Relaxed structures from a DFT study of these cases:
- Pd vacancy in Pd2Si (P-62m)
- Si vacancy in Pd2Si (P-62m)
- interstitial Pd in Pd2Si (P-62m)
- interstitial Si in Pd2Si (P-62m)
- Pd on Si's site in Pd2Si (P-62m)
- Si on Pd's site in Pd2Si (P-62m)

They can include metastable forms and reference structures, such as a clean host or a free molecule. Learned potentials proposed many of the starting structures, and made any amorphous part.

A periodic cell (Pd120Si61), relaxed in r2SCAN:
181
Lattice="12.9425 0 0 -6.4713 11.2086 0 0 0 17.5098" pbc="T T T"
Pd 7.284 1.51 0
Pd 0.778 1.561 -0.001
Pd -2.273 4.15 -0.001
Pd 1.494 5.498 -0.001
Pd 8.014 5.582 0.007
Pd 4.062 7.082 0.007
Pd 0.901 9.749 0
Pd -5.605 9.754 0.007
Pd -1.714 11.158 0
Si 6.471 0 1.747
Pd 9.017 0.082 1.742
Pd 11.382 2.026 1.727
Pd 5.127 2.164 1.742
Pd 2.261 3.24 1.727
Pd 5.811 5.68 1.75
Pd -0.701 5.943 1.727
Pd 8.354 7.797 1.75
Pd 5.249 8.941 1.75
Pd -1.202 8.963 1.742
Pd 2.501 0.11 1.764
Pd 8.552 3.383 1.764
Si -3.231 5.631 1.754
Si 3.256 5.587 1.754
Pd 1.89 7.715 1.764
Si 6.446 11.199 1.754
Si 0 3.736 2.112
Pd 7.279 1.511 3.5
Pd 0.728 1.67 3.5
Si 3.268 1.833 3.5
Si 9.661 1.857 3.5
Si 6.511 3.749 3.5
Pd -2.154 4.139 3.5
Pd 4.184 4.16 3.5
Pd 1.426 5.4 3.5
Pd 8.022 5.579 3.5
Pd -2.459 7.148 3.5
Pd 4.056 7.076 3.5
Si 0.014 7.518 3.5
Si 6.471 7.472 3.5
Si 3.227 9.3 3.5
Si -3.266 9.369 3.5
Pd -5.607 9.763 3.5
Pd 0.904 9.754 3.5
Pd 4.746 11.109 3.5
Pd -1.712 11.153 3.5
Si 0 3.736 4.892
Pd 2.501 0.111 5.235
Pd 8.552 3.383 5.235
Si -3.231 5.631 5.246
Si 3.256 5.587 5.246
Pd 5.811 5.68 5.25
Pd 1.889 7.715 5.235
Pd 8.354 7.797 5.25
Pd 5.249 8.941 5.25
Si 6.446 11.199 5.246
Si 6.471 0 5.252
Pd 9.017 0.082 5.258
Pd 11.382 2.026 5.272
Pd 5.127 2.164 5.258
Pd 2.262 3.239 5.272
Pd -0.701 5.943 5.272
Pd -1.202 8.963 5.258
Pd 7.284 1.51 7
Pd 0.778 1.562 7
Si 6.5 3.749 7.004
Pd -2.271 4.15 7
Pd 4.171 4.157 7.028
Pd 1.494 5.497 7
Pd 8.014 5.582 6.992
Pd -2.45 7.138 7.028
Pd 4.062 7.082 6.992
Si 6.471 7.472 7.002
Si 3.232 9.309 7.004
Si -3.261 9.359 7.004
Pd 0.901 9.75 7
Pd -5.605 9.754 6.992
Pd 4.75 11.122 7.028
Pd -1.714 11.158 7
Si 3.265 1.837 7.069
Si 9.666 1.858 7.069
Si 0.012 7.513 7.069
Si 0 3.736 7.69
Pd 2.528 0.032 8.746
Pd 8.471 3.399 8.746
Pd 1.944 7.778 8.746
Si 6.471 0 8.754
Pd 9.011 0.075 8.764
Pd 11.519 2.102 8.774
Pd 5.136 2.162 8.764
Pd 2.127 3.32 8.774
Si 3.257 5.608 8.753
Si 9.693 5.621 8.753
Pd 5.807 5.676 8.758
Pd -0.703 5.786 8.774
Pd 8.359 7.796 8.758
Pd 5.247 8.946 8.758
Pd -1.204 8.972 8.764
Si 6.463 11.188 8.753
Pd 0.827 1.504 10.501
Pd 7.291 1.504 10.504
Si 3.257 1.846 10.544
Si 9.678 1.861 10.544
Si 6.481 3.748 10.506
Pd -2.347 4.136 10.501
Pd 4.135 4.141 10.517
Pd 1.52 5.569 10.501
Pd 8.007 5.587 10.507
Pd -2.418 7.115 10.517
Pd 4.071 7.085 10.507
Si 0.008 7.501 10.544
Si 6.471 7.472 10.516
Si -3.251 9.343 10.506
Si 3.241 9.326 10.506
Pd -5.607 9.745 10.507
Pd 0.893 9.747 10.504
Pd -1.712 11.166 10.504
Pd 4.754 11.161 10.517
Si 0 3.736 10.672
Pd 2.54 0.015 12.255
Si 6.471 0 12.255
Pd 9.009 0.065 12.255
Pd 5.146 2.165 12.255
Pd 11.611 2.161 12.255
Pd 2.03 3.37 12.255
Pd 8.45 3.397 12.255
Si 3.246 5.606 12.255
Si 9.7 5.613 12.255
Pd -0.698 5.677 12.255
Pd 5.799 5.65 12.255
Pd 1.953 7.796 12.255
Pd 8.385 7.801 12.255
Pd -1.212 8.978 12.255
Pd 5.23 8.966 12.255
Si 6.467 11.199 12.255
Si 0 3.736 13.841
Pd 0.827 1.504 14.009
Pd 7.291 1.504 14.005
Si 3.256 1.846 13.966
Si 9.678 1.861 13.966
Si 6.481 3.748 14.004
Pd -2.347 4.136 14.009
Pd 4.135 4.141 13.993
Pd 1.52 5.569 14.009
Pd 8.007 5.587 14.002
Pd -2.418 7.115 13.993
Pd 4.071 7.085 14.002
Si 0.008 7.501 13.966
Si 6.471 7.472 13.993
Si -3.251 9.343 14.004
Si 3.241 9.326 14.004
Pd -5.607 9.745 14.002
Pd 0.893 9.747 14.005
Pd -1.712 11.166 14.005
Pd 4.754 11.161 13.993
Pd 9.011 0.075 15.745
Pd 11.52 2.103 15.736
Pd 5.136 2.162 15.745
Pd 2.125 3.321 15.736
Pd -0.703 5.784 15.736
Pd -1.205 8.972 15.745
Pd 2.528 0.031 15.764
Si 6.471 0 15.756
Pd 8.47 3.399 15.764
Si 3.257 5.608 15.757
Si 9.693 5.621 15.757
Pd 5.807 5.676 15.751
Pd 1.944 7.778 15.764
Pd 8.359 7.796 15.751
Pd 5.247 8.946 15.751
Si 6.463 11.188 15.757
Si 0 3.736 16.825
Si 3.265 1.837 17.44
Si 9.666 1.858 17.44
Si 0.012 7.513 17.44
Si 6.5 3.749 17.505
Pd 4.171 4.157 17.482
Pd -2.45 7.138 17.482
Si 6.471 7.472 17.507
Si 3.233 9.31 17.505
Si -3.261 9.359 17.505
Pd 4.75 11.122 17.482

A periodic cell (Pd121Si60), relaxed in r2SCAN:
181
Lattice="12.9425 0 0 -6.4713 11.2086 0 0 0 17.5098" pbc="T T T"
Pd 4.769 0.004 0.01
Pd 0.798 1.522 0.038
Pd 7.331 1.462 0.009
Pd -2.312 4.142 0.039
Pd 1.513 5.526 0.038
Pd 0.841 9.723 0.012
Pd 4.18 4.156 0.094
Pd -2.459 7.136 0.095
Pd 4.75 11.107 0.097
Si 3.264 1.832 0.151
Si 9.666 1.853 0.155
Si 0.011 7.505 0.153
Si 0 3.73 0.657
Pd 8.368 3.441 1.748
Pd 2.035 7.833 1.749
Pd -3.935 11.124 1.748
Pd 9.003 0.005 1.791
Pd 11.545 2.096 1.799
Pd 5.196 2.182 1.79
Pd 2.115 3.336 1.797
Si 9.63 5.623 1.761
Si 3.294 5.65 1.761
Pd 5.831 5.735 1.763
Pd -0.717 5.758 1.798
Pd 8.29 7.777 1.763
Pd 5.293 8.885 1.763
Pd -1.259 9.005 1.791
Si 6.488 11.125 1.761
Si -0.001 11.203 1.775
Pd 0.849 1.476 3.47
Pd 7.322 1.485 3.525
Si 6.482 3.736 3.537
Pd -2.377 4.122 3.47
Pd 4.139 4.149 3.516
Pd 1.527 5.591 3.47
Pd -2.434 7.105 3.515
Si -3.246 9.341 3.537
Si 3.235 9.321 3.537
Pd 0.865 9.719 3.524
Pd 4.765 11.143 3.515
Pd -1.718 11.194 3.525
Si 9.696 1.84 3.559
Si 3.259 1.864 3.559
Si -0.001 3.73 3.595
Pd 7.993 5.588 3.561
Pd 4.084 7.087 3.56
Si -0.014 7.485 3.559
Si 6.471 7.466 3.579
Pd -5.606 9.723 3.56
Pd 11.654 2.19 5.223
Pd 1.976 3.385 5.223
Pd -0.69 5.614 5.223
Si -0.001 0.013 5.26
Pd 2.544 0.044 5.266
Pd 9.019 0.004 5.263
Pd 5.187 2.195 5.264
Pd 8.477 3.37 5.266
Si -3.219 5.589 5.26
Si 3.219 5.588 5.26
Pd 5.782 5.606 5.297
Pd 1.92 7.777 5.265
Pd 8.427 7.8 5.297
Pd -1.265 8.989 5.263
Pd 5.205 8.993 5.297
Si 0 11.202 5.262
Pd 11.231 0.013 7.004
Pd 0.839 1.504 7.004
Pd 7.319 1.48 7.004
Si 3.232 1.857 7.004
Si 9.705 1.867 7.004
Si 0 3.73 7.004
Si 6.465 3.728 7.004
Pd -2.348 4.116 7.004
Pd 4.073 4.107 7.004
Pd 1.508 5.57 7.004
Pd 8.009 5.573 7.004
Pd -2.363 7.069 7.004
Pd 4.062 7.08 7.004
Si 0.005 7.465 7.004
Si 6.471 7.466 7.004
Si -3.231 9.33 7.004
Si 3.236 9.34 7.004
Pd -5.602 9.745 7.004
Pd 0.863 9.724 7.004
Pd -1.712 11.193 7.004
Si -0.001 0.013 8.748
Pd 2.544 0.044 8.741
Pd 9.019 0.004 8.745
Pd 5.187 2.195 8.744
Pd 8.477 3.37 8.741
Si -3.219 5.589 8.748
Si 3.219 5.588 8.748
Pd 5.782 5.606 8.711
Pd 1.92 7.777 8.742
Pd 8.427 7.8 8.711
Pd -1.265 8.989 8.745
Pd 5.205 8.993 8.711
Si 0 11.202 8.746
Pd 11.654 2.19 8.785
Pd 1.976 3.385 8.785
Pd -0.69 5.614 8.785
Si 9.696 1.84 10.449
Si 3.259 1.864 10.448
Si -0.001 3.73 10.412
Pd 7.993 5.588 10.447
Pd 4.084 7.087 10.448
Si -0.014 7.485 10.449
Si 6.471 7.466 10.429
Pd -5.606 9.723 10.447
Pd 0.849 1.476 10.537
Pd 7.322 1.485 10.483
Si 6.482 3.736 10.471
Pd -2.377 4.122 10.538
Pd 4.139 4.149 10.492
Pd 1.527 5.591 10.538
Pd -2.434 7.105 10.492
Si -3.246 9.341 10.471
Si 3.235 9.321 10.471
Pd 0.865 9.719 10.484
Pd 4.765 11.143 10.493
Pd -1.718 11.194 10.483
Pd 9.003 0.005 12.217
Pd 11.545 2.096 12.209
Pd 5.196 2.182 12.218
Pd 2.115 3.336 12.211
Si 9.63 5.623 12.247
Si 3.294 5.65 12.247
Pd 5.831 5.735 12.245
Pd -0.717 5.758 12.21
Pd 8.29 7.777 12.245
Pd 5.293 8.885 12.245
Pd -1.259 9.005 12.217
Si 6.488 11.125 12.247
Si -0.001 11.203 12.233
Pd 8.368 3.441 12.26
Pd 2.035 7.833 12.259
Pd -3.935 11.124 12.26
Si 0 3.73 13.351
Si 3.264 1.832 13.857
Si 9.666 1.853 13.853
Pd 4.18 4.156 13.913
Pd -2.459 7.136 13.912
Si 0.011 7.505 13.854
Pd 4.75 11.107 13.911
Pd 4.769 0.004 13.998
Pd 0.798 1.522 13.97
Pd 7.331 1.462 13.999
Si 6.519 3.724 14.032
Pd -2.312 4.142 13.969
Pd 1.513 5.526 13.97
Si 3.207 9.296 14.028
Si -3.255 9.378 14.03
Pd 0.841 9.723 13.995
Pd 8.013 5.595 14.071
Pd 4.079 7.067 14.069
Si 6.471 7.467 14.094
Pd -5.622 9.737 14.071
Pd 2.528 0.079 15.759
Si 12.862 0.078 15.759
Pd 11.082 1.893 15.759
Pd 5.285 2.256 15.759
Pd 2.515 3.043 15.759
Pd 8.515 3.367 15.759
Pd -0.004 3.728 15.759
Si 3.203 5.489 15.759
Si -3.123 5.624 15.759
Pd 5.776 5.56 15.759
Pd -0.661 6.255 15.759
Pd 1.899 7.746 15.759
Pd -4.47 7.819 15.759
Pd -1.368 9.045 15.759
Pd 5.164 9.024 15.759
Pd 2.552 11.09 15.759
Si 0 11.2 15.759
Pd 8.013 5.595 17.447
Pd 4.079 7.067 17.448
Si 6.471 7.467 17.424
Pd -5.622 9.737 17.447
Si 6.519 3.724 17.486
Si 3.207 9.296 17.49
Si -3.255 9.378 17.488

A periodic cell (Pd121Si60), relaxed in r2SCAN:
181
Lattice="12.9425 0 0 -6.4713 11.2086 0 0 0 17.5098" pbc="T T T"
Si 6.519 3.73 0.022
Si 3.207 9.302 0.022
Si -3.254 9.384 0.022
Pd 8.013 5.6 0.064
Pd 4.079 7.073 0.064
Si 6.471 7.472 0.088
Pd -5.621 9.744 0.064
Si 6.471 0 1.751
Pd 2.529 0.086 1.751
Si 12.863 0.085 1.751
Pd 11.086 1.9 1.751
Pd 5.289 2.265 1.751
Pd 2.518 3.046 1.751
Pd 8.517 3.372 1.751
Pd 0 3.736 1.751
Si 3.201 5.493 1.751
Si -3.122 5.63 1.751
Pd 5.775 5.562 1.751
Pd -0.662 6.262 1.751
Pd -4.469 7.825 1.751
Pd 1.897 7.751 1.751
Pd 5.165 9.03 1.751
Pd -1.37 9.052 1.751
Pd 2.552 11.1 1.751
Pd 8.013 5.6 3.438
Pd 4.079 7.073 3.438
Si 6.471 7.472 3.414
Pd -5.621 9.744 3.438
Pd 4.77 0.011 3.513
Pd 0.799 1.528 3.541
Pd 7.332 1.468 3.513
Si 6.519 3.73 3.479
Pd -2.312 4.148 3.541
Pd 1.513 5.533 3.541
Si 3.207 9.302 3.479
Si -3.254 9.384 3.479
Pd 0.841 9.729 3.513
Pd 4.179 4.162 3.598
Pd -2.459 7.142 3.598
Pd 4.751 11.112 3.598
Si 3.264 1.839 3.656
Si 9.667 1.858 3.656
Si 0.011 7.512 3.656
Si 0 3.736 4.159
Si 6.471 0 5.277
Pd 9.003 0.009 5.293
Pd 11.545 2.101 5.3
Pd 5.198 2.189 5.293
Pd 2.115 3.343 5.3
Pd 8.368 3.448 5.25
Si 9.63 5.629 5.263
Si 3.296 5.659 5.263
Pd 5.832 5.745 5.264
Pd -0.717 5.764 5.3
Pd 2.038 7.842 5.25
Pd 8.287 7.782 5.264
Pd 5.295 8.89 5.264
Pd -1.259 9.011 5.293
Pd -3.934 11.127 5.25
Si 6.489 11.129 5.263
Pd 0.849 1.482 6.971
Pd 7.324 1.491 7.027
Si 6.483 3.741 7.04
Pd -2.377 4.128 6.971
Pd 4.14 4.157 7.017
Pd 1.528 5.599 6.971
Pd -2.434 7.111 7.017
Si -3.246 9.348 7.04
Si 3.235 9.328 7.04
Pd 0.865 9.725 7.027
Pd 4.766 11.149 7.017
Pd -1.717 11.201 7.027
Si 9.697 1.846 7.06
Si 3.26 1.871 7.06
Si 0 3.736 7.095
Pd 7.993 5.594 7.064
Pd 4.084 7.094 7.064
Si -0.014 7.492 7.06
Si 6.471 7.472 7.083
Pd -5.605 9.729 7.064
Pd 11.656 2.197 8.724
Pd 1.976 3.391 8.724
Pd -0.689 5.62 8.724
Si 0 0.02 8.762
Si 6.471 0 8.764
Pd 9.02 0.01 8.766
Pd 2.544 0.052 8.768
Pd 5.188 2.202 8.766
Pd 8.48 3.375 8.768
Si -3.218 5.595 8.762
Si 3.219 5.594 8.762
Pd 5.782 5.611 8.8
Pd 1.918 7.782 8.768
Pd 8.428 7.806 8.8
Pd -1.265 8.996 8.766
Pd 5.204 9 8.8
Pd 11.232 0.021 10.506
Pd 0.839 1.511 10.506
Pd 7.32 1.486 10.506
Si 3.232 1.864 10.506
Si 9.705 1.874 10.506
Si 0 3.736 10.506
Si 6.465 3.734 10.506
Pd -2.347 4.122 10.506
Pd 4.073 4.113 10.506
Pd 1.508 5.576 10.506
Pd 8.01 5.578 10.506
Pd -2.362 7.075 10.506
Pd 4.062 7.087 10.506
Si 0.006 7.471 10.506
Si 6.471 7.472 10.506
Si -3.23 9.336 10.506
Si 3.237 9.347 10.506
Pd 0.863 9.73 10.506
Pd -5.6 9.752 10.506
Pd -1.712 11.2 10.506
Si 0 0.02 12.25
Si 6.471 0 12.248
Pd 9.02 0.01 12.246
Pd 2.544 0.052 12.244
Pd 5.188 2.202 12.246
Pd 8.48 3.375 12.244
Si -3.218 5.595 12.25
Si 3.219 5.594 12.25
Pd 5.782 5.611 12.212
Pd 1.918 7.782 12.244
Pd 8.428 7.806 12.212
Pd -1.265 8.996 12.246
Pd 5.204 9 12.212
Pd 11.656 2.197 12.288
Pd 1.976 3.391 12.288
Pd -0.689 5.62 12.288
Si 0 3.736 13.917
Pd 7.993 5.594 13.948
Pd 4.084 7.094 13.948
Si 6.471 7.472 13.929
Pd -5.605 9.729 13.948
Pd 0.849 1.482 14.041
Pd 7.324 1.491 13.985
Si 9.697 1.846 13.951
Si 3.26 1.871 13.951
Si 6.483 3.741 13.972
Pd -2.377 4.128 14.041
Pd 4.14 4.157 13.995
Pd 1.528 5.599 14.041
Pd -2.434 7.111 13.995
Si -0.014 7.492 13.951
Si -3.246 9.348 13.972
Si 3.235 9.328 13.972
Pd 0.865 9.725 13.985
Pd 4.766 11.149 13.995
Pd -1.717 11.201 13.985
Si 6.471 0 15.735
Pd 9.003 0.009 15.719
Pd 11.545 2.101 15.712
Pd 5.198 2.189 15.719
Pd 2.115 3.343 15.712
Si 9.63 5.629 15.749
Si 3.296 5.659 15.749
Pd 5.832 5.745 15.747
Pd -0.717 5.764 15.712
Pd 8.287 7.782 15.747
Pd 5.295 8.89 15.747
Pd -1.259 9.011 15.719
Si 6.489 11.129 15.749
Pd 8.368 3.448 15.762
Pd 2.038 7.842 15.762
Pd -3.934 11.127 15.762
Si 0 3.736 16.853
Si 3.264 1.839 17.356
Si 9.667 1.858 17.356
Pd 4.179 4.162 17.414
Pd -2.459 7.142 17.414
Si 0.011 7.512 17.356
Pd 4.751 11.112 17.414
Pd 4.77 0.011 17.499
Pd 0.799 1.528 17.471
Pd 7.332 1.468 17.499
Pd -2.312 4.148 17.471
Pd 1.513 5.533 17.471
Pd 0.841 9.729 17.499

A periodic cell (Pd120Si59), relaxed in r2SCAN:
179
Lattice="12.9425 0 0 -6.4713 11.2086 0 0 0 17.5098" pbc="T T T"
Pd 7.321 1.485 0
Pd 0.737 1.586 -0.001
Si 3.216 1.846 0
Si 9.698 1.896 0
Si 6.498 3.726 0.001
Pd -2.23 4.173 -0.001
Pd 4.165 4.163 0
Pd 1.494 5.449 -0.001
Pd 7.996 5.582 0
Pd -2.452 7.129 0
Pd 4.072 7.098 0
Si 0.029 7.466 0
Si 6.471 7.472 0
Si 3.213 9.322 0.001
Si -3.241 9.369 0.001
Pd -5.596 9.738 0
Pd 0.861 9.73 0
Pd 4.759 11.125 0
Pd -1.711 11.202 0
Si -0.006 0.019 1.741
Pd 2.522 0.073 1.745
Pd 8.51 3.384 1.745
Si -3.216 5.6 1.741
Si 3.222 5.59 1.741
Pd 1.911 7.751 1.745
Si 6.471 0 1.756
Pd 9.022 0.012 1.761
Pd 11.398 2.043 1.76
Pd 5.186 2.203 1.761
Pd 2.238 3.245 1.76
Pd 5.796 5.665 1.765
Pd -0.694 5.92 1.76
Pd 8.374 7.791 1.765
Pd -1.265 8.994 1.761
Pd 5.244 8.961 1.765
Si 0 3.736 2.374
Pd 4.755 0.001 3.505
Pd 7.33 1.486 3.505
Pd 0.751 1.608 3.465
Si 6.499 3.729 3.52
Pd -2.219 4.15 3.465
Pd 4.151 4.157 3.531
Pd 1.468 5.451 3.465
Pd 8.012 5.569 3.505
Pd -2.44 7.121 3.531
Pd 4.052 7.09 3.505
Si 6.471 7.472 3.5
Si 3.215 9.32 3.52
Si -3.243 9.368 3.52
Pd 0.858 9.722 3.505
Pd -5.593 9.759 3.505
Pd 4.76 11.14 3.531
Si 3.227 1.876 3.556
Si 9.718 1.871 3.556
Si -0.003 7.461 3.556
Si -0.008 0.037 5.241
Pd 2.519 0.131 5.225
Pd 8.561 3.358 5.225
Si -3.2 5.593 5.241
Si 3.207 5.579 5.241
Pd 1.863 7.72 5.225
Si 6.471 0 5.257
Pd 11.517 2.13 5.304
Pd 5.211 2.21 5.267
Pd 2.104 3.305 5.304
Pd 5.795 5.671 5.252
Pd -0.678 5.774 5.304
Pd 8.37 7.787 5.252
Pd -1.284 9.012 5.267
Pd 5.249 8.959 5.252
Pd 2.544 11.195 5.267
Si 0 3.736 6.814
Pd 4.747 0.016 7
Pd 0.8 1.503 7.013
Pd 7.348 1.485 7
Si 3.23 1.896 7.043
Si 9.734 1.859 7.043
Si 6.499 3.726 7.004
Pd -2.334 4.16 7.013
Pd 4.158 4.159 7.029
Pd 1.534 5.546 7.013
Pd 8.005 5.561 6.98
Pd -2.445 7.126 7.029
Pd 4.049 7.1 6.98
Si -0.022 7.453 7.043
Si 6.471 7.472 6.971
Si 3.213 9.322 7.004
Si -3.241 9.369 7.004
Pd 0.848 9.707 7
Pd -5.583 9.756 6.98
Pd 4.758 11.133 7.029
Si 6.471 0 8.755
Pd 2.537 0.06 8.755
Pd 5.23 2.207 8.755
Pd 11.585 2.167 8.755
Pd 2.038 3.346 8.755
Pd 8.491 3.377 8.755
Si 3.25 5.613 8.755
Si 9.692 5.612 8.755
Pd -0.681 5.696 8.755
Pd 5.81 5.73 8.755
Pd 1.915 7.771 8.755
Pd 8.311 7.771 8.755
Pd 5.293 8.917 8.755
Pd -1.291 9.03 8.755
Pd 2.532 11.18 8.755
Si 6.472 11.192 8.755
Pd 4.747 0.016 10.51
Pd 0.799 1.503 10.496
Pd 7.348 1.485 10.51
Si 3.23 1.896 10.467
Si 9.734 1.859 10.467
Si 6.499 3.726 10.506
Pd -2.333 4.16 10.496
Pd 4.158 4.159 10.48
Pd 1.534 5.545 10.496
Pd 8.005 5.561 10.53
Pd -2.445 7.126 10.48
Pd 4.049 7.1 10.53
Si -0.021 7.453 10.467
Si 6.471 7.472 10.54
Si 3.213 9.322 10.506
Si -3.241 9.369 10.506
Pd 0.848 9.707 10.51
Pd -5.583 9.756 10.53
Pd 4.758 11.133 10.48
Si 0 3.736 10.699
Pd 11.516 2.13 12.206
Pd 5.211 2.21 12.243
Pd 2.104 3.304 12.206
Pd -0.678 5.774 12.206
Pd -1.283 9.012 12.243
Pd 2.544 11.195 12.243
Si -0.008 0.038 12.269
Si 6.471 0 12.253
Pd 2.518 0.132 12.285
Pd 8.562 3.357 12.285
Si -3.199 5.592 12.269
Si 3.207 5.578 12.269
Pd 5.795 5.67 12.258
Pd 1.862 7.719 12.285
Pd 8.371 7.788 12.258
Pd 5.248 8.96 12.258
Pd 4.755 0.001 14.005
Pd 7.33 1.486 14.005
Pd 0.751 1.608 14.046
Si 3.227 1.876 13.954
Si 9.718 1.871 13.954
Si 6.499 3.729 13.988
Pd -2.218 4.15 14.046
Pd 4.151 4.157 13.979
Pd 1.467 5.45 14.046
Pd 8.012 5.569 14.004
Pd -2.44 7.121 13.979
Pd 4.053 7.089 14.004
Si -0.003 7.461 13.954
Si 6.471 7.472 14.01
Si 3.215 9.32 13.988
Si -3.243 9.368 13.988
Pd 0.857 9.722 14.005
Pd -5.594 9.758 14.004
Pd 4.76 11.14 13.979
Si 0 3.736 15.143
Pd 9.022 0.011 15.749
Pd 5.187 2.203 15.749
Pd 5.796 5.665 15.745
Pd 8.374 7.791 15.745
Pd -1.266 8.994 15.749
Pd 5.244 8.961 15.745
Si -0.006 0.018 15.769
Si 6.471 0 15.754
Pd 2.522 0.072 15.764
Pd 11.397 2.042 15.75
Pd 2.24 3.245 15.75
Pd 8.508 3.384 15.764
Si -3.217 5.601 15.769
Si 3.223 5.59 15.769
Pd -0.694 5.922 15.75
Pd 1.912 7.752 15.764

A periodic cell (Pd120Si59), relaxed in r2SCAN:
179
Lattice="12.9425 0 0 -6.4713 11.2086 0 0 0 17.5098" pbc="T T T"
Si -0.005 3.699 0.049
Si -3.266 9.364 0.049
Si 3.271 9.355 0.049
Pd 11.261 0.001 0.113
Pd 0.842 1.455 0.113
Si 3.206 1.844 0.052
Si 9.743 1.855 0.052
Si 6.465 7.51 0.052
Pd 7.311 9.752 0.113
Pd 5.23 2.211 1.751
Pd -1.303 2.262 1.751
Pd 1.97 3.42 1.751
Pd 8.413 3.424 1.751
Si -3.238 5.611 1.751
Pd -0.699 5.638 1.751
Si 3.231 5.599 1.751
Pd 5.771 5.574 1.751
Pd -4.495 7.793 1.751
Pd 1.938 7.784 1.751
Pd 5.164 8.949 1.751
Pd -1.239 8.995 1.751
Pd -3.861 11.206 1.751
Si 0.007 11.207 1.751
Pd 2.525 11.204 1.751
Pd 11.261 0.001 3.389
Pd 0.842 1.455 3.389
Si 3.206 1.844 3.449
Si 9.743 1.855 3.449
Si 6.465 7.51 3.449
Pd 7.311 9.752 3.389
Pd 4.781 -0.001 3.515
Pd 7.351 1.488 3.507
Si -0.005 3.699 3.453
Si 6.471 3.736 3.518
Pd -2.39 4.141 3.515
Pd 4.084 4.098 3.507
Pd 1.507 5.587 3.509
Pd 7.978 5.622 3.507
Pd -2.386 7.11 3.509
Pd 4.08 7.069 3.515
Si 0 7.472 3.521
Si -3.266 9.364 3.453
Si 3.271 9.355 3.453
Pd 0.879 9.72 3.509
Si 0 0 5.144
Pd 9.046 0 5.236
Pd -1.262 2.191 5.203
Pd 1.949 3.375 5.236
Pd -4.523 7.834 5.236
Pd 5.205 9.02 5.203
Pd -3.943 11.206 5.203
Si 6.492 0.001 5.252
Pd 5.221 2.213 5.26
Pd 8.416 3.416 5.26
Si -3.247 5.622 5.252
Pd -0.695 5.627 5.261
Si 3.226 5.586 5.252
Pd 5.777 5.58 5.26
Pd 1.946 7.793 5.261
Pd -1.25 8.997 5.261
Pd 4.751 0 6.988
Pd 11.251 0.001 6.986
Pd 0.846 1.464 6.986
Pd 7.343 1.479 7.004
Si 3.223 1.858 6.982
Si 9.722 1.862 6.982
Si -0.002 3.719 6.982
Si 6.471 3.736 6.993
Pd -2.376 4.115 6.988
Pd 4.081 4.11 7.004
Pd 1.519 5.589 7.003
Pd 7.99 5.619 7.004
Pd -2.391 7.099 7.003
Pd 4.096 7.094 6.988
Si 0 7.472 6.993
Si 6.468 7.489 6.982
Si 3.251 9.347 6.982
Si -3.249 9.351 6.982
Pd -5.626 9.743 6.986
Pd 0.872 9.73 7.003
Si 6.472 0 8.749
Pd 5.199 2.203 8.749
Pd 8.435 3.401 8.749
Si -3.236 5.605 8.749
Pd -0.692 5.604 8.748
Si 3.235 5.604 8.749
Pd 5.779 5.605 8.749
Pd 1.964 7.807 8.748
Pd -1.272 9.006 8.748
Si 0 0 8.751
Pd 2.548 0 8.755
Pd 9.031 -0.001 8.754
Pd -1.274 2.207 8.755
Pd 1.955 3.388 8.754
Pd -4.514 7.821 8.754
Pd 5.197 9.002 8.755
Pd 4.762 0 10.506
Pd 11.234 0 10.506
Pd 0.854 1.479 10.506
Pd 7.33 1.483 10.506
Si 3.237 1.866 10.506
Si 9.708 1.87 10.506
Si -0.002 3.737 10.506
Si 6.471 3.736 10.506
Pd -2.381 4.124 10.506
Pd 4.091 4.119 10.506
Pd 1.522 5.603 10.506
Pd 7.994 5.606 10.506
Pd -2.38 7.089 10.506
Pd 4.09 7.084 10.506
Si 0 7.472 10.506
Si 6.469 7.472 10.506
Si -3.234 9.342 10.506
Si 3.236 9.339 10.506
Pd -5.617 9.729 10.506
Pd 0.858 9.725 10.506
Si 0 0 12.261
Pd 2.548 0 12.257
Si 6.472 0 12.263
Pd 9.031 -0.001 12.258
Pd -1.274 2.207 12.257
Pd 5.199 2.203 12.263
Pd 1.955 3.388 12.258
Pd 8.435 3.401 12.263
Si -3.236 5.605 12.263
Pd -0.692 5.604 12.263
Si 3.235 5.604 12.263
Pd 5.779 5.605 12.263
Pd -4.514 7.821 12.258
Pd 1.964 7.807 12.263
Pd -1.272 9.006 12.263
Pd 5.197 9.002 12.257
Pd 4.751 0 14.024
Pd 11.251 0.001 14.026
Pd 0.846 1.464 14.026
Pd 7.343 1.479 14.008
Si 3.223 1.858 14.03
Si 9.722 1.862 14.03
Si -0.002 3.719 14.03
Si 6.471 3.736 14.019
Pd -2.376 4.115 14.024
Pd 4.081 4.11 14.008
Pd 1.519 5.589 14.008
Pd 7.99 5.619 14.008
Pd -2.391 7.099 14.008
Pd 4.096 7.094 14.024
Si 0 7.472 14.019
Si 6.468 7.489 14.03
Si 3.251 9.347 14.03
Si -3.249 9.351 14.03
Pd -5.626 9.743 14.026
Pd 0.872 9.73 14.008
Si 6.492 0.001 15.76
Pd 9.046 0 15.776
Pd -1.262 2.191 15.809
Pd 5.221 2.213 15.752
Pd 1.949 3.375 15.776
Pd 8.416 3.416 15.752
Si -3.247 5.622 15.76
Pd -0.695 5.627 15.751
Si 3.226 5.586 15.76
Pd 5.777 5.58 15.752
Pd -4.523 7.834 15.776
Pd 1.946 7.793 15.751
Pd -1.25 8.997 15.751
Pd 5.205 9.02 15.809
Pd -3.943 11.206 15.809
Si 0 0 15.868
Pd 4.781 -0.001 17.497
Pd 7.351 1.488 17.505
Si 6.471 3.736 17.494
Pd -2.39 4.141 17.497
Pd 4.084 4.098 17.505
Pd 1.507 5.587 17.502
Pd 7.978 5.622 17.505
Pd -2.386 7.11 17.502
Pd 4.08 7.069 17.497
Si 0 7.472 17.491
Pd 0.879 9.72 17.502
